Relaxed structures from a DFT study of CuCl adsorbed on Al-terminated θ-CuAl2(001) precovered with 15.7 Al per nm²

They can include metastable forms and reference structures, such as a clean host or a free molecule. Learned potentials proposed many of the starting structures, and made any amorphous part.

A slab (Al87ClCu25), relaxed in rev-vdW-DF2 with the first 48 atoms held:
113
Lattice="12.0884 0 0 0 12.0884 0 0 0 25" pbc="T T F"
Al 3.979 0.957 6
Al 10.023 0.957 6
Al 0.957 2.065 6
Al 7.001 2.065 6
Al 5.088 3.979 6
Al 11.132 3.979 6
Al 2.065 5.088 6
Al 8.11 5.088 6
Al 3.979 7.001 6
Al 10.023 7.001 6
Al 0.957 8.11 6
Al 7.001 8.11 6
Al 5.088 10.023 6
Al 11.132 10.023 6
Al 2.065 11.132 6
Al 8.11 11.132 6
Cu 0 0 7.218
Cu 6.044 0 7.218
Cu 3.022 3.022 7.218
Cu 9.066 3.022 7.218
Cu 0 6.044 7.218
Cu 6.044 6.044 7.218
Cu 3.022 9.066 7.218
Cu 9.066 9.066 7.218
Al 2.065 0.957 8.435
Al 8.11 0.957 8.435
Al 5.088 2.065 8.435
Al 11.132 2.065 8.435
Al 0.957 3.979 8.435
Al 7.001 3.979 8.435
Al 3.979 5.088 8.435
Al 10.023 5.088 8.435
Al 2.065 7.001 8.435
Al 8.11 7.001 8.435
Al 5.088 8.11 8.435
Al 11.132 8.11 8.435
Al 0.957 10.023 8.435
Al 7.001 10.023 8.435
Al 3.979 11.132 8.435
Al 10.023 11.132 8.435
Cu 0 0 9.653
Cu 6.044 0 9.653
Cu 3.022 3.022 9.653
Cu 9.066 3.022 9.653
Cu 0 6.044 9.653
Cu 6.044 6.044 9.653
Cu 3.022 9.066 9.653
Cu 9.066 9.066 9.653
Al 3.967 0.918 10.747
Al 9.982 0.896 10.77
Al 0.922 2.116 10.784
Al 6.973 2.092 10.772
Al 5.058 4.04 10.845
Al 11.116 4.015 10.815
Al 8.107 5.094 10.806
Al 10.024 6.979 10.809
Al 1 8.076 10.842
Al 5.103 10.001 10.832
Al 11.16 10.028 10.827
Al 2.063 11.092 10.817
Al 2.083 5.114 10.852
Al 3.986 7.003 10.888
Al 6.995 8.134 10.866
Al 8.093 11.108 10.862
Cu 9.037 2.999 12.028
Cu 0.025 0.032 12.12
Cu 3.003 3.038 12.118
Cu 12.066 6.011 12.14
Cu 6.083 0.011 12.152
Cu 6.071 6.049 12.172
Cu 3.011 9.032 12.171
Cu 9.096 9.089 12.151
Al 2.225 0.845 12.939
Al 5.16 2.181 12.936
Al 11.114 2.149 12.964
Al 11.296 8.198 12.971
Al 8.192 0.969 13.121
Al 8.23 6.934 13.098
Al 7.123 3.956 13.168
Al 4.077 11.035 13.164
Al 1.003 4.004 13.285
Al 10.029 4.858 13.28
Al 3.993 5.093 13.31
Al 2.075 6.92 13.258
Al 5.161 8.131 13.295
Al 0.969 10.163 13.311
Al 10.116 11.177 13.301
Al 7.105 10.095 13.363
Al 3.1 2.777 14.721
Al 9.301 8.943 14.739
Al 5.986 0.311 14.776
Al 0.205 0.52 14.771
Al 6.264 5.959 14.81
Al 11.899 6.031 14.783
Al 2.915 9.04 14.814
Al 3.198 0.169 15.394
Al 9.649 0.99 15.353
Al 5.86 3.076 15.397
Al 11.334 3.207 15.394
Al 12.046 8.573 15.528
Al 5.388 9.893 15.496
Al 8.608 3.569 15.567
Al 9.13 6.237 15.595
Cu 1.194 10.639 15.839
Al 10.713 10.796 16.145
Al 1.455 4.294 16.188
Al 4.097 4.859 16.195
Al 1.986 6.89 16.172
Al 7.902 10.828 16.214
Al 4.631 7.484 16.327
Al 7.307 8.096 16.469
Al 7.431 1.397 16.805
Cl 2.708 11.625 17.518

A slab (Al87ClCu25), relaxed in rev-vdW-DF2 with the first 48 atoms held:
113
Lattice="12.0884 0 0 0 12.0884 0 0 0 25" pbc="T T F"
Al 3.979 0.957 6
Al 10.023 0.957 6
Al 0.957 2.065 6
Al 7.001 2.065 6
Al 5.088 3.979 6
Al 11.132 3.979 6
Al 2.065 5.088 6
Al 8.11 5.088 6
Al 3.979 7.001 6
Al 10.023 7.001 6
Al 0.957 8.11 6
Al 7.001 8.11 6
Al 5.088 10.023 6
Al 11.132 10.023 6
Al 2.065 11.132 6
Al 8.11 11.132 6
Cu 0 0 7.218
Cu 6.044 0 7.218
Cu 3.022 3.022 7.218
Cu 9.066 3.022 7.218
Cu 0 6.044 7.218
Cu 6.044 6.044 7.218
Cu 3.022 9.066 7.218
Cu 9.066 9.066 7.218
Al 2.065 0.957 8.435
Al 8.11 0.957 8.435
Al 5.088 2.065 8.435
Al 11.132 2.065 8.435
Al 0.957 3.979 8.435
Al 7.001 3.979 8.435
Al 3.979 5.088 8.435
Al 10.023 5.088 8.435
Al 2.065 7.001 8.435
Al 8.11 7.001 8.435
Al 5.088 8.11 8.435
Al 11.132 8.11 8.435
Al 0.957 10.023 8.435
Al 7.001 10.023 8.435
Al 3.979 11.132 8.435
Al 10.023 11.132 8.435
Cu 0 0 9.653
Cu 6.044 0 9.653
Cu 3.022 3.022 9.653
Cu 9.066 3.022 9.653
Cu 0 6.044 9.653
Cu 6.044 6.044 9.653
Cu 3.022 9.066 9.653
Cu 9.066 9.066 9.653
Al 9.984 0.942 10.739
Al 3.953 0.949 10.8
Al 0.989 2.054 10.826
Al 7.009 2.085 10.821
Al 5.055 4.035 10.848
Al 11.17 3.95 10.816
Al 8.101 5.111 10.777
Al 10.011 7.016 10.8
Al 11.175 9.973 10.777
Al 2.075 11.116 10.819
Al 2.076 5.098 10.884
Al 3.974 7.011 10.902
Al 0.99 8.059 10.884
Al 6.98 8.125 10.86
Al 5.088 10.009 10.865
Al 8.07 11.143 10.854
Cu 0.022 12.078 12.004
Cu 2.99 2.979 12.14
Cu 9.097 3.006 12.116
Cu 9.033 9.145 12.1
Cu 6.051 0.038 12.154
Cu 12.062 6.023 12.154
Cu 6.032 6.082 12.157
Cu 2.974 9.056 12.183
Al 10.039 11.34 12.939
Al 11.211 2.048 12.992
Al 5.165 2.219 12.954
Al 9.874 5.199 12.971
Al 7.106 4.011 13.123
Al 11.093 8.132 13.131
Al 3.894 11.198 13.092
Al 0.844 10.102 13.183
Al 1.807 0.932 13.35
Al 1.019 3.999 13.328
Al 3.91 5.082 13.27
Al 2.013 6.961 13.313
Al 8.064 7.195 13.306
Al 6.858 10.074 13.348
Al 8.07 1.061 13.362
Al 5.043 8.095 13.385
Al 9.148 9.527 14.596
Al 5.834 0.332 14.78
Al 3.168 2.721 14.793
Al 9.447 3.042 14.844
Al 6.165 5.896 14.773
Al 11.807 6.02 14.837
Al 2.886 9.167 14.815
Al 9.952 0.21 15.407
Al 0.102 2.128 15.449
Al 5.915 3.151 15.423
Al 8.922 5.596 15.462
Al 0.26 8.764 15.518
Al 0.493 11.493 15.649
Al 3.161 12.015 15.587
Al 5.237 10.022 15.748
Cu 10.146 7.699 15.816
Al 1.362 4.312 16.148
Al 7.53 7.96 16.125
Al 4.02 4.88 16.155
Al 2.046 6.911 16.203
Al 7.763 1.507 16.312
Al 4.696 7.509 16.285
Al 7.663 10.905 16.379
Al 10.448 10.056 16.96
Cl 10.502 10.125 19.1

A slab (Al87ClCu25), relaxed in rev-vdW-DF2 with the first 48 atoms held:
113
Lattice="12.0884 0 0 0 12.0884 0 0 0 25" pbc="T T F"
Al 3.979 0.957 6
Al 10.023 0.957 6
Al 0.957 2.065 6
Al 7.001 2.065 6
Al 5.088 3.979 6
Al 11.132 3.979 6
Al 2.065 5.088 6
Al 8.11 5.088 6
Al 3.979 7.001 6
Al 10.023 7.001 6
Al 0.957 8.11 6
Al 7.001 8.11 6
Al 5.088 10.023 6
Al 11.132 10.023 6
Al 2.065 11.132 6
Al 8.11 11.132 6
Cu 0 0 7.218
Cu 6.044 0 7.218
Cu 3.022 3.022 7.218
Cu 9.066 3.022 7.218
Cu 0 6.044 7.218
Cu 6.044 6.044 7.218
Cu 3.022 9.066 7.218
Cu 9.066 9.066 7.218
Al 2.065 0.957 8.435
Al 8.11 0.957 8.435
Al 5.088 2.065 8.435
Al 11.132 2.065 8.435
Al 0.957 3.979 8.435
Al 7.001 3.979 8.435
Al 3.979 5.088 8.435
Al 10.023 5.088 8.435
Al 2.065 7.001 8.435
Al 8.11 7.001 8.435
Al 5.088 8.11 8.435
Al 11.132 8.11 8.435
Al 0.957 10.023 8.435
Al 7.001 10.023 8.435
Al 3.979 11.132 8.435
Al 10.023 11.132 8.435
Cu 0 0 9.653
Cu 6.044 0 9.653
Cu 3.022 3.022 9.653
Cu 9.066 3.022 9.653
Cu 0 6.044 9.653
Cu 6.044 6.044 9.653
Cu 3.022 9.066 9.653
Cu 9.066 9.066 9.653
Al 3.973 0.944 10.803
Al 7.039 2.022 10.847
Al 0.961 2.056 10.834
Al 5.086 3.977 10.81
Al 11.163 3.951 10.806
Al 2.094 5.117 10.81
Al 8.111 5.111 10.759
Al 9.998 7.013 10.768
Al 0.952 8.1 10.815
Al 6.969 8.134 10.831
Al 11.083 10.062 10.838
Al 2.078 11.148 10.798
Al 10.015 0.94 10.854
Al 3.986 7.014 10.889
Al 5.091 10.011 10.859
Al 8.09 11.141 10.887
Cu 0.02 0.034 12.122
Cu 3.015 3.03 12.053
Cu 9.111 3.018 12.122
Cu 5.999 6.05 12.128
Cu 12.082 6.039 12.126
Cu 9.013 9.11 12.129
Cu 6.049 0.016 12.164
Cu 3 9.012 12.166
Al 6.987 3.926 12.969
Al 9.897 5.209 12.988
Al 11.11 8.109 13.035
Al 0.857 9.987 12.968
Al 5.044 2.138 13.078
Al 0.958 3.96 13.094
Al 3.959 11.125 13.126
Al 2.094 1.075 13.229
Al 7.987 7.097 13.191
Al 10.012 11.21 13.245
Al 8.137 0.975 13.314
Al 11.125 2.037 13.297
Al 3.932 4.991 13.259
Al 2.048 6.911 13.313
Al 5.043 8.06 13.409
Al 6.946 10.024 13.372
Al 9.209 8.987 14.745
Al 5.889 0.214 14.807
Al 9.034 3.278 14.765
Al 6.156 5.779 14.754
Al 11.82 6.025 14.789
Al 2.699 9.167 14.764
Al 0.223 11.965 14.784
Al 3.534 2.45 15.346
Al 0.806 2.642 15.399
Al 6.313 2.969 15.4
Al 2.232 4.995 15.412
Al 11.904 9.219 15.371
Al 9.095 6.014 15.473
Al 2.996 11.875 15.568
Al 5.067 9.929 15.719
Al 4.387 7.36 16.065
Al 7.157 7.865 16.127
Al 8.046 1.149 16.247
Al 10.664 1.648 16.195
Al 7.582 10.582 16.211
Al 10.184 11.111 16.176
Al 1.394 7.444 16.439
Al 4.628 4.55 16.642
Cu 2.942 6.088 17.545
Cl 4.244 4.657 18.898

A slab (Al87ClCu25), relaxed in rev-vdW-DF2 with the first 48 atoms held:
113
Lattice="12.0884 0 0 0 12.0884 0 0 0 25" pbc="T T F"
Al 3.979 0.957 6
Al 10.023 0.957 6
Al 0.957 2.065 6
Al 7.001 2.065 6
Al 5.088 3.979 6
Al 11.132 3.979 6
Al 2.065 5.088 6
Al 8.11 5.088 6
Al 3.979 7.001 6
Al 10.023 7.001 6
Al 0.957 8.11 6
Al 7.001 8.11 6
Al 5.088 10.023 6
Al 11.132 10.023 6
Al 2.065 11.132 6
Al 8.11 11.132 6
Cu 0 0 7.218
Cu 6.044 0 7.218
Cu 3.022 3.022 7.218
Cu 9.066 3.022 7.218
Cu 0 6.044 7.218
Cu 6.044 6.044 7.218
Cu 3.022 9.066 7.218
Cu 9.066 9.066 7.218
Al 2.065 0.957 8.435
Al 8.11 0.957 8.435
Al 5.088 2.065 8.435
Al 11.132 2.065 8.435
Al 0.957 3.979 8.435
Al 7.001 3.979 8.435
Al 3.979 5.088 8.435
Al 10.023 5.088 8.435
Al 2.065 7.001 8.435
Al 8.11 7.001 8.435
Al 5.088 8.11 8.435
Al 11.132 8.11 8.435
Al 0.957 10.023 8.435
Al 7.001 10.023 8.435
Al 3.979 11.132 8.435
Al 10.023 11.132 8.435
Cu 0 0 9.653
Cu 6.044 0 9.653
Cu 3.022 3.022 9.653
Cu 9.066 3.022 9.653
Cu 0 6.044 9.653
Cu 6.044 6.044 9.653
Cu 3.022 9.066 9.653
Cu 9.066 9.066 9.653
Al 9.986 0.943 10.741
Al 3.952 0.949 10.8
Al 0.989 2.054 10.826
Al 7.009 2.085 10.821
Al 5.055 4.035 10.848
Al 11.17 3.95 10.817
Al 8.1 5.11 10.777
Al 10.01 7.014 10.799
Al 11.175 9.973 10.776
Al 2.075 11.116 10.819
Al 8.073 11.146 10.849
Al 2.076 5.097 10.884
Al 3.973 7.01 10.902
Al 0.99 8.058 10.886
Al 6.979 8.123 10.859
Al 5.086 10.009 10.862
Cu 0.021 12.077 12.005
Cu 2.989 2.978 12.14
Cu 9.097 3.005 12.117
Cu 9.03 9.144 12.1
Cu 6.051 0.039 12.153
Cu 12.062 6.024 12.155
Cu 6.032 6.08 12.158
Cu 2.973 9.055 12.183
Al 10.04 11.335 12.941
Al 11.211 2.047 12.994
Al 5.163 2.217 12.955
Al 9.876 5.196 12.971
Al 7.106 4.008 13.123
Al 11.088 8.132 13.133
Al 3.894 11.198 13.089
Al 0.843 10.097 13.179
Al 1.807 0.931 13.349
Al 1.018 3.999 13.327
Al 3.909 5.081 13.27
Al 2.014 6.962 13.316
Al 8.066 7.189 13.305
Al 6.855 10.066 13.322
Al 8.072 1.059 13.36
Al 5.035 8.086 13.386
Al 9.137 9.523 14.597
Al 5.838 0.328 14.779
Al 3.166 2.72 14.793
Al 9.447 3.039 14.847
Al 6.165 5.892 14.774
Al 11.806 6.023 14.837
Al 2.882 9.171 14.822
Al 9.948 0.204 15.409
Al 5.912 3.149 15.423
Al 0.101 2.127 15.451
Al 8.927 5.593 15.461
Al 0.254 8.767 15.519
Al 0.492 11.493 15.641
Al 3.166 12.012 15.584
Al 5.263 9.998 15.706
Cu 10.144 7.701 15.823
Al 1.36 4.314 16.147
Al 7.534 7.95 16.132
Al 4.018 4.878 16.155
Al 2.045 6.915 16.206
Al 7.761 1.506 16.312
Al 4.698 7.503 16.292
Al 7.667 10.906 16.399
Al 10.437 10.049 16.971
Cl 10.537 10.134 19.108

A slab (Al87ClCu25), relaxed in rev-vdW-DF2 with the first 48 atoms held:
113
Lattice="12.0884 0 0 0 12.0884 0 0 0 25" pbc="T T F"
Al 3.979 0.957 6
Al 10.023 0.957 6
Al 0.957 2.065 6
Al 7.001 2.065 6
Al 5.088 3.979 6
Al 11.132 3.979 6
Al 2.065 5.088 6
Al 8.11 5.088 6
Al 3.979 7.001 6
Al 10.023 7.001 6
Al 0.957 8.11 6
Al 7.001 8.11 6
Al 5.088 10.023 6
Al 11.132 10.023 6
Al 2.065 11.132 6
Al 8.11 11.132 6
Cu 0 0 7.218
Cu 6.044 0 7.218
Cu 3.022 3.022 7.218
Cu 9.066 3.022 7.218
Cu 0 6.044 7.218
Cu 6.044 6.044 7.218
Cu 3.022 9.066 7.218
Cu 9.066 9.066 7.218
Al 2.065 0.957 8.435
Al 8.11 0.957 8.435
Al 5.088 2.065 8.435
Al 11.132 2.065 8.435
Al 0.957 3.979 8.435
Al 7.001 3.979 8.435
Al 3.979 5.088 8.435
Al 10.023 5.088 8.435
Al 2.065 7.001 8.435
Al 8.11 7.001 8.435
Al 5.088 8.11 8.435
Al 11.132 8.11 8.435
Al 0.957 10.023 8.435
Al 7.001 10.023 8.435
Al 3.979 11.132 8.435
Al 10.023 11.132 8.435
Cu 0 0 9.653
Cu 6.044 0 9.653
Cu 3.022 3.022 9.653
Cu 9.066 3.022 9.653
Cu 0 6.044 9.653
Cu 6.044 6.044 9.653
Cu 3.022 9.066 9.653
Cu 9.066 9.066 9.653
Al 9.999 0.922 10.805
Al 4.009 0.975 10.835
Al 0.941 2.075 10.81
Al 6.991 2.081 10.82
Al 11.144 3.961 10.8
Al 8.099 5.097 10.778
Al 10.008 6.989 10.769
Al 1.003 8.062 10.847
Al 6.975 8.137 10.822
Al 5.102 10.015 10.818
Al 11.146 10.02 10.806
Al 2.103 11.138 10.755
Al 5.045 4.006 10.855
Al 2.08 5.098 10.866
Al 3.959 6.997 10.86
Al 8.105 11.136 10.861
Cu 2.986 3.003 12.139
Cu 9.072 3.018 12.112
Cu 0.001 6.017 12.121
Cu 6 6.079 12.123
Cu 3.015 9.03 12.14
Cu 9.071 9.106 12.133
Cu 0.014 12.068 12.115
Cu 6.086 0.045 12.154
Al 2.15 0.808 13.003
Al 6.973 3.95 13
Al 9.952 5.139 13.021
Al 11.187 8.123 12.976
Al 0.932 10.005 13.029
Al 11.137 2.02 13.086
Al 8.084 7.036 13.108
Al 4.052 11.054 13.121
Al 8.199 0.974 13.263
Al 5.085 2.158 13.256
Al 0.879 4.006 13.259
Al 3.901 5.071 13.29
Al 2.064 6.95 13.343
Al 5.024 8.119 13.294
Al 7.026 9.977 13.279
Al 10.076 11.155 13.29
Al 6.048 0.055 14.698
Al 2.81 2.797 14.702
Al 6.114 6.01 14.691
Al 9.271 8.901 14.747
Al 9.13 3.236 14.846
Al 11.814 6.123 14.805
Al 2.807 9.218 14.855
Al 0.302 11.998 14.924
Al 0.038 8.935 15.35
Al 9.885 0.755 15.471
Al 11.866 2.727 15.517
Al 9.058 6.023 15.465
Al 5.365 9.741 15.519
Al 3.038 12.013 15.458
Al 6.583 3.585 15.608
Cu 4.841 1.902 15.847
Al 4.179 4.636 16.122
Al 1.465 4.56 16.248
Al 1.769 7.181 16.309
Al 4.45 7.375 16.292
Al 7.817 10.654 16.275
Al 7.265 7.869 16.39
Al 7.53 1.317 16.53
Al 10.511 10.561 16.578
Cl 3.615 0.536 17.569

A slab (Al87Cu24), relaxed in rev-vdW-DF2 with the first 48 atoms held:
111
Lattice="12.0884 0 0 0 12.0884 0 0 0 25" pbc="T T F"
Al 3.979 0.957 6
Al 10.023 0.957 6
Al 0.957 2.065 6
Al 7.001 2.065 6
Al 5.088 3.979 6
Al 11.132 3.979 6
Al 2.065 5.088 6
Al 8.11 5.088 6
Al 3.979 7.001 6
Al 10.023 7.001 6
Al 0.957 8.11 6
Al 7.001 8.11 6
Al 5.088 10.023 6
Al 11.132 10.023 6
Al 2.065 11.132 6
Al 8.11 11.132 6
Cu 0 0 7.218
Cu 6.044 0 7.218
Cu 3.022 3.022 7.218
Cu 9.066 3.022 7.218
Cu 0 6.044 7.218
Cu 6.044 6.044 7.218
Cu 3.022 9.066 7.218
Cu 9.066 9.066 7.218
Al 2.065 0.957 8.435
Al 8.11 0.957 8.435
Al 5.088 2.065 8.435
Al 11.132 2.065 8.435
Al 0.957 3.979 8.435
Al 7.001 3.979 8.435
Al 3.979 5.088 8.435
Al 10.023 5.088 8.435
Al 2.065 7.001 8.435
Al 8.11 7.001 8.435
Al 5.088 8.11 8.435
Al 11.132 8.11 8.435
Al 0.957 10.023 8.435
Al 7.001 10.023 8.435
Al 3.979 11.132 8.435
Al 10.023 11.132 8.435
Cu 0 0 9.653
Cu 6.044 0 9.653
Cu 3.022 3.022 9.653
Cu 9.066 3.022 9.653
Cu 0 6.044 9.653
Cu 6.044 6.044 9.653
Cu 3.022 9.066 9.653
Cu 9.066 9.066 9.653
Al 3.972 0.938 10.766
Al 9.997 0.927 10.811
Al 0.924 2.092 10.806
Al 7.009 2.063 10.813
Al 5.052 4.022 10.841
Al 11.127 3.985 10.841
Al 8.112 5.098 10.802
Al 10.012 6.983 10.79
Al 1.004 8.065 10.838
Al 5.116 10.002 10.837
Al 11.131 10.034 10.813
Al 2.087 11.125 10.769
Al 2.072 5.106 10.856
Al 3.993 6.994 10.884
Al 6.992 8.126 10.852
Al 8.107 11.124 10.88
Cu 0.003 0.004 12.116
Cu 6.101 0 12.146
Cu 2.973 3.029 12.118
Cu 9.068 3.008 12.067
Cu 12.069 6.015 12.125
Cu 3.063 9.024 12.13
Cu 9.08 9.114 12.147
Cu 6.033 6.041 12.153
Al 2.148 0.861 13.012
Al 5.101 2.139 12.955
Al 11.216 8.146 12.966
Al 0.953 10.014 13.011
Al 11.13 2.065 13.112
Al 7.032 3.923 13.064
Al 8.141 6.992 13.1
Al 10.011 4.957 13.238
Al 4.064 11.061 13.168
Al 8.158 1.073 13.334
Al 0.961 4.012 13.293
Al 3.949 5.079 13.31
Al 2.071 6.925 13.281
Al 10.021 11.228 13.292
Al 5.12 8.111 13.365
Al 7.042 10.062 13.401
Al 5.91 0.258 14.737
Al 9.358 8.975 14.743
Al 2.841 9.179 14.744
Al 3.069 2.779 14.766
Al 6.205 5.843 14.8
Al 11.844 6.205 14.794
Al 0.254 12.012 14.827
Al 8.59 3.555 15.332
Al 9.913 1.041 15.433
Al 5.816 3.049 15.386
Al 11.323 3.413 15.408
Al 0.096 9.02 15.384
Al 2.981 0.038 15.476
Al 9.051 6.26 15.56
Al 6.978 8.261 15.692
Al 4.933 10.265 16.111
Al 7.764 10.832 16.123
Al 1.456 4.481 16.164
Al 4.087 4.873 16.25
Al 1.821 7.135 16.238
Al 4.46 7.544 16.17
Al 10.491 10.744 16.455
Al 7.531 1.394 16.586
